Relaxed structures: Pnma LaYO3(110) on P-3m1 SrMg2As2(0001)

2 cells of LaYO3(110) on 7 of SrMg2As2(0001), with [1-1-1] along [5-4-10]; the film is strained by −0.8% and −3.4% in the plane and +1.8% along its normal. The learned potential PET-MAD placed the film on the substrate, for up to three pairs of terminations. DFT then relaxed up to 6 Å on each side of the interface, with the rest of the substrate held and the rest of the film rigid, and the same atoms of each slab alone.

The interface (42 As, 32 La, 42 Mg, 96 O, 21 Sr and 32 Y atoms), relaxed in r2SCAN+rVV10:
265
Lattice="-2.201 11.4367 0 -8.804 -7.6245 0 0 0 56" pbc="T T F"
Mg -8.808 -2.538 7.156
Mg -4.406 -2.538 7.156
Mg -6.607 1.274 7.156
Mg -2.205 1.274 7.156
Mg -8.808 5.087 7.156
Mg -4.406 5.087 7.156
Mg -2.205 8.899 7.156
As -8.807 -5.081 7.742
As -6.606 -1.269 7.742
As -2.204 -1.269 7.742
As -8.807 2.544 7.742
As -4.405 2.544 7.742
As -6.606 6.356 7.742
As -2.204 6.356 7.742
Sr -8.803 -7.62 9.753
Sr -6.602 -3.808 9.753
Sr -8.803 0.004 9.753
Sr -4.401 0.004 9.753
Sr -6.602 3.816 9.753
Sr -2.2 3.816 9.753
Sr -4.401 7.629 9.753
As -8.804 -2.542 11.672
As -4.402 -2.541 11.672
As -6.603 1.271 11.672
As -2.201 1.271 11.672
As -8.804 5.083 11.672
As -4.402 5.083 11.672
As -2.201 8.895 11.672
Mg -8.804 -5.083 12.478
Mg -6.603 -1.271 12.478
Mg -2.201 -1.271 12.478
Mg -8.804 2.542 12.478
Mg -4.402 2.541 12.478
Mg -6.603 6.354 12.478
Mg -2.201 6.354 12.478
Mg -8.804 -2.542 14.377
Mg -4.402 -2.541 14.377
Mg -6.603 1.271 14.377
Mg -2.201 1.271 14.377
Mg -8.804 5.083 14.377
Mg -4.402 5.083 14.377
Mg -2.201 8.895 14.377
As -8.804 -5.083 15.183
As -6.603 -1.271 15.183
As -2.201 -1.271 15.183
As -8.804 2.542 15.183
As -4.402 2.541 15.183
As -6.603 6.354 15.183
As -2.201 6.354 15.183
Sr -6.603 -3.812 17.122
Sr -8.804 0 17.122
Sr -4.402 0 17.122
Sr 0 0 17.122
Sr -6.603 3.812 17.122
Sr -2.201 3.812 17.122
Sr -4.402 7.625 17.122
As -8.804 -2.542 19.061
As -4.402 -2.541 19.061
As -6.603 1.271 19.061
As -2.201 1.271 19.061
As -8.804 5.083 19.061
As -4.402 5.083 19.061
As -2.201 8.895 19.061
Mg -8.804 -5.083 19.867
Mg -6.603 -1.271 19.867
Mg -2.201 -1.271 19.867
Mg -8.804 2.542 19.867
Mg -4.402 2.541 19.867
Mg -6.603 6.354 19.867
Mg -2.201 6.354 19.867
Mg -8.804 -2.542 21.766
Mg -4.402 -2.541 21.766
Mg -6.603 1.271 21.766
Mg -2.201 1.271 21.766
Mg -8.804 5.083 21.766
Mg -4.402 5.083 21.766
Mg -2.201 8.895 21.766
As -6.601 -1.294 22.533
As -8.786 -5.095 22.552
As -2.182 -1.303 22.589
As -8.813 2.555 22.587
As -4.43 2.554 22.551
As -6.567 6.386 22.618
As -2.235 6.368 22.582
Sr -4.429 -0.078 24.403
Sr -2.244 3.782 24.37
Sr -6.517 -3.805 24.532
Sr -8.815 -0.092 24.503
Sr -0.01 0.04 24.452
Sr -6.645 3.951 24.486
Sr -4.281 7.652 24.854
As -8.789 -2.701 25.982
As -6.685 1.384 25.997
As -2.346 1.167 26.191
As -4 -2.221 26.823
As -8.925 5.228 26.905
Mg -9.192 -5.026 26.979
Mg -4.628 2.55 26.952
As -1.839 8.568 27.006
Mg -8.671 2.603 27.104
As -4.453 5.112 27.188
Mg -1.842 5.854 27.469
Mg -1.445 -1.163 27.592
Mg -5.521 -0.045 27.74
Mg -6.663 6.642 27.726
La -7.347 -2.92 28.706
O -4.96 1.711 28.794
O -0.796 2.82 28.892
O -9.554 -1.947 29.122
O -6.067 -1.099 29.244
La -2.645 1.361 29.241
O -0.88 -0.252 29.299
O -5.107 -4.107 29.448
Y -8.209 -6.178 29.912
Y -4.082 -2.21 29.944
Y -5.271 3.71 29.971
Y -9.693 -0.019 30.064
O -7.766 -3.98 30.769
O -3.522 -0.152 30.802
La -1.423 4.27 30.941
O -3.492 2.965 31.04
O -4.559 8.5 31.019
La -5.983 0.383 31.102
O -8.743 4.705 31.076
O -6.531 2.639 31.341
O -9.859 1.651 31.44
O -2.11 6.525 31.447
O -8.079 -0.691 31.464
O -5.354 5.275 31.471
O -0.918 1.46 31.636
La -7.434 6.464 31.619
La -3.172 10.22 31.554
O -5.274 -2.27 31.86
Y -8.476 3.043 32.443
Y -4.071 6.844 32.404
Y -7.357 -2.58 32.54
Y -2.957 1.236 32.586
O -9.427 -3.034 33.157
O -5.018 0.934 33.204
O -6.714 -4.467 33.543
O -2.311 -0.63 33.526
La -9.584 -0.211 33.49
La -5.185 3.603 33.486
O -10.288 3.55 33.729
O -5.89 7.311 33.712
O -7.296 4.411 33.843
O -2.943 8.251 33.803
La -8.636 -5.669 33.97
La -4.233 -1.896 34.011
O -8.077 1.494 34.047
O -3.679 5.298 34.042
O -2.476 2.4 34.348
O -6.868 -1.423 34.359
Y -6.277 0.606 35.024
Y -1.875 4.418 35.024
Y -7.376 6.325 35.022
Y -2.974 10.137 35.022
O -5.661 2.649 35.661
O -1.259 6.462 35.661
O -8.868 -4.133 35.979
O -4.466 -0.32 35.979
La -8.293 3.073 36.03
La -3.891 6.885 36.03
O -5.324 -3.242 36.235
O -0.923 0.57 36.235
O -8.855 5.294 36.332
O -4.453 9.106 36.332
La -7.439 -2.357 36.534
La -3.037 1.455 36.534
O -10.252 1.909 36.579
O -5.85 5.721 36.579
O -7.489 0.328 36.892
O -3.087 4.14 36.892
Y -8.494 -5.727 37.536
Y -4.092 -1.915 37.536
Y -9.597 -0.01 37.535
Y -5.195 3.802 37.535
O -7.304 3.466 38.177
O -2.902 7.278 38.177
O -8.937 -1.928 38.49
O -4.535 1.884 38.49
La -7.348 6.148 38.541
La -2.946 9.96 38.541
O -5.933 -1.499 38.739
O -1.531 2.313 38.739
O -7.259 -4.394 38.829
O -2.857 -0.582 38.829
La -6.5 0.723 39.041
La -2.098 4.535 39.041
O -10.323 4.115 39.094
O -5.921 7.927 39.094
O -9.13 1.148 39.407
O -4.728 4.96 39.407
Y -7.412 -2.529 40.05
Y -3.01 1.283 40.05
Y -8.514 3.189 40.052
Y -4.112 7.001 40.052
O -7.897 5.232 40.69
O -3.495 9.044 40.69
O -6.703 2.262 41.007
O -2.301 6.074 41.007
La -8.329 -5.781 41.058
La -3.927 -1.969 41.058
O -7.561 -0.659 41.263
O -3.159 3.153 41.263
O -8.891 -3.56 41.36
O -4.489 0.252 41.36
O -5.886 -3.133 41.607
La -9.676 0.225 41.562
O -1.484 0.679 41.607
La -5.274 4.037 41.562
O -9.726 2.91 41.921
O -5.324 6.723 41.921
Y -6.329 0.668 42.564
Y -1.927 4.481 42.564
Y -7.432 6.385 42.563
Y -3.03 10.197 42.563
O -7.34 -5.388 43.206
O -2.938 -1.576 43.206
La -7.39 -2.671 43.538
La -2.988 1.142 43.538
O -6.789 4.461 43.5
O -2.387 8.273 43.5
O -8.216 1.023 43.733
O -3.814 4.835 43.733
O -9.501 -1.792 43.835
O -5.099 2.021 43.835
La -8.709 3.26 44.047
La -4.307 7.072 44.047
O -5.927 -0.933 44.089
O -1.525 2.879 44.089
O -4.838 -3.843 44.431
O -0.436 -0.031 44.431
Y -8.532 -5.666 45.03
Y -4.13 -1.854 45.03
Y -9.722 0.049 45.141
Y -5.32 3.861 45.141
O -7.909 -3.605 45.696
O -3.507 0.207 45.696
La -6.241 0.529 46.056
O -6.945 2.739 46.144
La -1.839 4.341 46.056
O -8.921 4.888 46.114
O -2.543 6.551 46.144
O -4.519 8.7 46.114
O -9.84 2.055 46.159
O -5.438 5.867 46.159
O -8.161 -0.527 46.611
O -3.759 3.285 46.611
La -5.362 -4.629 46.673
La -0.96 -0.817 46.673
O -5.501 -2.112 46.906
O -1.099 1.7 46.906
Y -8.648 3.208 47.431
Y -4.246 7.02 47.431
Y -7.735 -2.451 47.496
Y -3.333 1.361 47.496
O -9.607 -3.327 48.172
O -5.205 0.486 48.172
O -6.921 -4.3 48.496
O -2.519 -0.487 48.496
O -10.37 3.82 48.534
O -5.968 7.633 48.534
La -8.762 -5.452 48.876
La -4.36 -1.64 48.876

The strained slab of Pnma LaYO3(110) alone (32 La, 96 O and 32 Y atoms), relaxed in r2SCAN+rVV10:
160
Lattice="-2.201 11.4367 0 -8.804 -7.6245 0 0 0 33.6" pbc="T T F"
La -7.192 -2.775 6.812
La -2.79 1.039 6.814
O -9.301 -1.932 7.045
O -4.9 1.88 7.044
O -5.711 -1.155 7.061
O -1.307 2.658 7.06
O -5.192 -3.981 7.417
O -0.79 -0.168 7.417
Y -8.443 -6.075 8.066
Y -4.041 -2.263 8.066
Y -9.634 -0.149 8.148
Y -5.233 3.664 8.147
O -7.812 -3.928 8.727
O -3.41 -0.115 8.727
La -5.87 0.398 8.926
La -1.467 4.21 8.926
O -8.802 4.662 8.953
O -4.4 8.474 8.953
O -7.964 -0.719 9.386
O -6.499 2.642 9.446
O -3.562 3.092 9.383
O -2.097 6.455 9.447
O -9.804 1.588 9.456
O -5.402 5.4 9.456
La -7.503 6.429 9.549
La -3.101 10.241 9.55
O -5.247 -2.266 9.857
O -0.845 1.546 9.857
Y -8.472 3.052 10.443
Y -4.07 6.864 10.443
Y -7.358 -2.576 10.569
Y -2.956 1.236 10.569
O -9.416 -3.018 11.168
O -5.014 0.796 11.167
O -6.703 -4.476 11.512
O -2.301 -0.664 11.512
La -9.556 -0.207 11.533
La -5.154 3.605 11.533
O -10.272 3.532 11.74
O -5.87 7.344 11.741
O -7.303 4.423 11.835
O -2.901 8.235 11.835
La -8.633 -5.676 12.041
La -4.231 -1.865 12.041
O -8.081 1.506 12.072
O -3.679 5.318 12.072
O -6.918 -1.419 12.384
O -2.516 2.393 12.384
Y -6.275 0.608 13.029
Y -1.873 4.42 13.029
Y -7.375 6.327 13.027
Y -2.973 10.139 13.027
O -5.659 2.651 13.667
O -1.257 6.463 13.667
O -8.867 -4.131 13.984
O -4.465 -0.319 13.984
La -8.291 3.075 14.035
La -3.889 6.887 14.035
O -5.323 -3.24 14.241
O -0.921 0.572 14.241
O -8.853 5.296 14.337
O -4.451 9.108 14.337
La -7.437 -2.356 14.539
La -3.035 1.457 14.539
O -10.251 1.911 14.585
O -5.849 5.723 14.585
O -7.487 0.33 14.898
O -3.085 4.142 14.898
Y -8.492 -5.725 15.541
Y -4.09 -1.913 15.541
Y -9.595 -0.008 15.54
Y -5.193 3.804 15.54
O -7.302 3.468 16.183
O -2.9 7.28 16.183
O -8.935 -1.926 16.495
O -4.533 1.886 16.495
La -7.347 6.15 16.546
La -2.945 9.962 16.546
O -5.931 -1.497 16.744
O -1.529 2.315 16.744
O -7.257 -4.392 16.834
O -2.855 -0.58 16.834
La -6.498 0.725 17.047
La -2.096 4.537 17.047
O -10.321 4.117 17.099
O -5.919 7.929 17.099
O -9.128 1.15 17.413
O -4.726 4.962 17.413
Y -7.41 -2.527 18.055
Y -3.008 1.285 18.055
Y -8.512 3.191 18.057
Y -4.11 7.003 18.057
O -7.896 5.234 18.695
O -3.494 9.046 18.695
O -6.701 2.264 19.012
O -2.299 6.077 19.012
La -8.327 -5.779 19.063
La -3.925 -1.967 19.063
O -7.56 -0.657 19.269
O -3.158 3.155 19.269
O -8.889 -3.558 19.365
O -4.487 0.254 19.365
O -5.884 -3.131 19.613
La -9.674 0.227 19.567
O -1.483 0.681 19.613
La -5.272 4.04 19.567
O -9.724 2.912 19.926
O -5.322 6.725 19.926
Y -6.327 0.67 20.569
Y -1.925 4.483 20.569
Y -7.43 6.387 20.569
Y -3.028 10.199 20.569
O -7.338 -5.386 21.211
O -2.936 -1.574 21.211
La -7.388 -2.669 21.543
La -2.986 1.144 21.543
O -6.787 4.463 21.505
O -2.385 8.275 21.505
O -8.214 1.025 21.738
O -3.812 4.837 21.738
O -9.5 -1.79 21.841
O -5.098 2.023 21.841
O -5.926 -0.931 22.094
O -1.524 2.881 22.094
La -8.707 3.262 22.053
La -4.305 7.074 22.053
O -4.836 -3.841 22.436
O -0.434 -0.029 22.436
Y -8.531 -5.664 23.035
Y -4.129 -1.852 23.035
Y -9.72 0.051 23.146
Y -5.319 3.863 23.146
O -7.907 -3.603 23.702
O -3.505 0.209 23.702
La -6.239 0.531 24.061
O -6.943 2.741 24.15
La -1.837 4.343 24.061
O -8.919 4.89 24.119
O -2.541 6.553 24.15
O -4.517 8.702 24.119
O -9.839 2.057 24.165
O -5.437 5.87 24.165
O -8.159 -0.525 24.616
O -3.757 3.287 24.616
La -5.36 -4.627 24.678
La -0.958 -0.815 24.678
O -5.5 -2.11 24.911
O -1.098 1.702 24.911
Y -8.646 3.21 25.436
Y -4.244 7.022 25.436
Y -7.733 -2.449 25.502
Y -3.331 1.364 25.502
O -9.606 -3.325 26.177
O -5.204 0.487 26.177
O -6.919 -4.298 26.501
O -2.517 -0.485 26.501
O -10.369 3.822 26.54
O -5.967 7.635 26.54
La -8.76 -5.45 26.882
La -4.358 -1.638 26.882
